Relaxed structures: Na2PtTe2

One point defect at a time was put into Na2PtTe2: Na vacancy (7-fold site); Na vacancy (8-fold site); Te vacancy (7-fold site). The perfect cell has 30 atoms. Its lattice was held, and the atoms relaxed.

A neutral Na vacancy (7-fold site) in Na2PtTe2 (Cmc21), 30-atom cell, relaxed in r2SCAN:
29
Lattice="5.9093 5.7486 0 -5.9093 5.7486 0 0 0 12.1344" pbc="T T T"
Na -0.1 0.628 0.005
Na -1.87 6.376 0.005
Te -1.999 3.17 0.087
Te 1.97 3.168 0.099
Te 0.029 8.918 0.087
Na 0.04 3.783 2.876
Na -2.009 9.532 2.876
Na 1.97 9.518 2.882
Te -0.009 0.658 3.204
Te -1.961 6.407 3.204
Te 1.97 6.444 3.192
Pt -3.94 7.357 4.682
Pt 0.004 7.357 4.704
Pt 3.935 7.357 4.704
Na -1.958 5.108 6.062
Na 1.97 5.128 6.094
Na -0.011 10.856 6.062
Te 0.012 2.568 6.174
Te -1.982 8.317 6.174
Te 1.97 8.318 6.183
Na 1.97 1.984 9.09
Na 0.056 7.708 9.178
Na 3.884 7.708 9.178
Te -1.957 5.098 9.261
Te 1.97 5.092 9.337
Te -0.013 10.847 9.261
Pt -3.94 4.166 10.745
Pt -0.008 4.124 10.77
Pt 3.948 4.124 10.77

A neutral Na vacancy (7-fold site) in Na2PtTe2 (Cmc21), 30-atom cell, relaxed in PBEsol:
29
Lattice="5.8869 5.6965 0 -5.8869 5.6965 0 0 0 11.9829" pbc="T T T"
Te -1.996 3.117 0.155
Te 1.962 3.125 0.154
Te 0.034 8.814 0.155
Na 0.035 3.931 2.803
Na 3.89 3.931 2.803
Na -3.925 3.924 2.854
Te -0.006 0.841 3.13
Te -1.956 6.537 3.13
Te 1.962 6.571 3.103
Pt -3.925 7.395 4.646
Pt 0.006 7.39 4.66
Pt 3.919 7.39 4.66
Na -1.946 5.073 5.924
Na 1.962 5.085 5.939
Na -0.016 10.769 5.924
Te 0.006 2.554 6.177
Te -1.968 8.25 6.177
Te 1.962 8.255 6.178
Na -3.925 7.483 8.983
Te -1.947 4.878 9.106
Na 0.086 7.463 9.128
Na 3.839 7.463 9.128
Te -0.015 10.574 9.106
Te 1.962 4.85 9.156
Pt -3.925 4.042 10.622
Pt -0.01 3.984 10.643
Pt 3.935 3.984 10.643
Na -0.076 0.6 11.934
Na -1.886 6.296 11.934

A neutral Na vacancy (8-fold site) in Na2PtTe2 (Cmc21), 30-atom cell, relaxed in r2SCAN:
29
Lattice="5.9093 5.7486 0 -5.9093 5.7486 0 0 0 12.1344" pbc="T T T"
Na 0.022 0.621 0.031
Na -1.992 6.369 0.031
Na 1.97 6.396 0.033
Te -1.959 3.189 0.083
Te 1.97 3.191 0.083
Te -0.01 8.938 0.083
Na -0.164 3.778 2.972
Na -1.805 9.527 2.972
Te -0.005 0.68 3.226
Te -1.964 6.428 3.226
Te 1.97 6.484 3.234
Pt -3.94 7.35 4.714
Pt -0.003 7.351 4.738
Pt 3.943 7.351 4.738
Na -2.04 5.041 5.999
Na 1.97 5.082 6.04
Na 0.07 10.789 5.999
Te 0.009 2.544 6.212
Te -1.979 8.292 6.212
Te 1.97 8.253 6.252
Na -1.971 1.986 9.03
Na 1.97 2.005 9.03
Na 0.001 7.734 9.03
Te -1.975 5.104 9.256
Te 1.97 5.126 9.26
Te 0.005 10.852 9.256
Pt -3.94 4.145 10.748
Pt 0 4.136 10.726
Pt 3.94 4.136 10.726

A neutral Na vacancy (8-fold site) in Na2PtTe2 (Cmc21), 30-atom cell, relaxed in PBEsol:
29
Lattice="5.8869 5.6965 0 -5.8869 5.6965 0 0 0 11.9829" pbc="T T T"
Te -1.956 3.149 0.157
Te 1.962 3.144 0.152
Te -0.006 8.846 0.157
Na -0.107 3.925 2.936
Na 4.032 3.925 2.936
Te 1.962 6.629 3.148
Te -0.005 0.85 3.153
Te -1.957 6.547 3.153
Pt -3.925 7.385 4.672
Pt -0.005 7.382 4.696
Pt 3.929 7.382 4.696
Na -2.048 5.004 5.847
Na 0.086 10.7 5.847
Na 1.962 5.053 5.89
Te 0.009 2.54 6.205
Te -1.971 8.236 6.205
Te 1.962 8.187 6.245
Na -3.925 7.525 8.923
Na -0.004 7.507 8.934
Na 3.929 7.507 8.934
Te -1.967 4.896 9.11
Te 1.962 4.917 9.113
Te 0.004 10.592 9.11
Pt -3.925 4.022 10.632
Pt -0.001 4.009 10.613
Pt 3.925 4.009 10.613
Na 0.019 0.606 11.965
Na -1.982 6.302 11.965
Na 1.962 6.321 11.958

A neutral Te vacancy (7-fold site) in Na2PtTe2 (Cmc21), 30-atom cell, relaxed in r2SCAN:
29
Lattice="5.9093 5.7486 0 -5.9093 5.7486 0 0 0 12.1344" pbc="T T T"
Na 0.022 0.632 0.035
Na -1.992 6.38 0.035
Na 1.97 6.375 0.038
Te -2.02 3.154 0.086
Te 0.05 8.903 0.086
Te 1.97 3.234 0.213
Na -0.182 3.625 2.941
Na -1.788 9.374 2.941
Na 1.97 9.344 3.07
Te -0.125 0.562 3.193
Te -1.844 6.311 3.193
Pt -3.94 7.287 4.6
Pt 0.034 7.409 4.778
Pt 3.906 7.409 4.778
Na 1.97 5.236 5.938
Te 0.096 2.59 6.118
Na -1.93 5.119 6.059
Te -2.066 8.338 6.118
Na -0.04 10.868 6.059
Te 1.97 8.359 6.185
Na -1.994 2.03 9.008
Na 1.97 2.029 9.008
Na 0.025 7.778 9.008
Te -1.929 5.14 9.279
Te 1.97 5.118 9.334
Te -0.041 10.888 9.279
Pt -3.94 4.182 10.725
Pt 0.003 4.157 10.816
Pt 3.937 4.157 10.816

A neutral Te vacancy (7-fold site) in Na2PtTe2 (Cmc21), 30-atom cell, relaxed in PBEsol:
29
Lattice="5.8869 5.6965 0 -5.8869 5.6965 0 0 0 11.9829" pbc="T T T"
Na 1.962 6.307 0.05
Te -2.033 3.14 0.124
Te 0.071 8.836 0.124
Te 1.962 3.182 0.252
Na -0.155 3.718 2.916
Na -1.808 9.415 2.916
Na 1.962 9.278 3.019
Te -0.124 0.671 3.122
Te -1.838 6.367 3.122
Pt -3.925 7.277 4.538
Pt 0.035 7.389 4.725
Pt 3.89 7.389 4.725
Na 1.962 5.191 5.829
Na -1.924 5.069 5.94
Na -0.038 10.766 5.94
Te 0.096 2.568 6.081
Te -2.058 8.265 6.081
Te 1.962 8.288 6.161
Na 1.962 1.9 8.917
Na 0.032 7.62 8.908
Na 3.893 7.62 8.908
Te -1.902 5.007 9.13
Te -0.061 10.703 9.13
Te 1.962 4.97 9.208
Pt -3.925 4.125 10.576
Pt 0.002 4.068 10.701
Pt 3.923 4.068 10.701
Na 0.012 0.645 11.969
Na -1.974 6.341 11.969
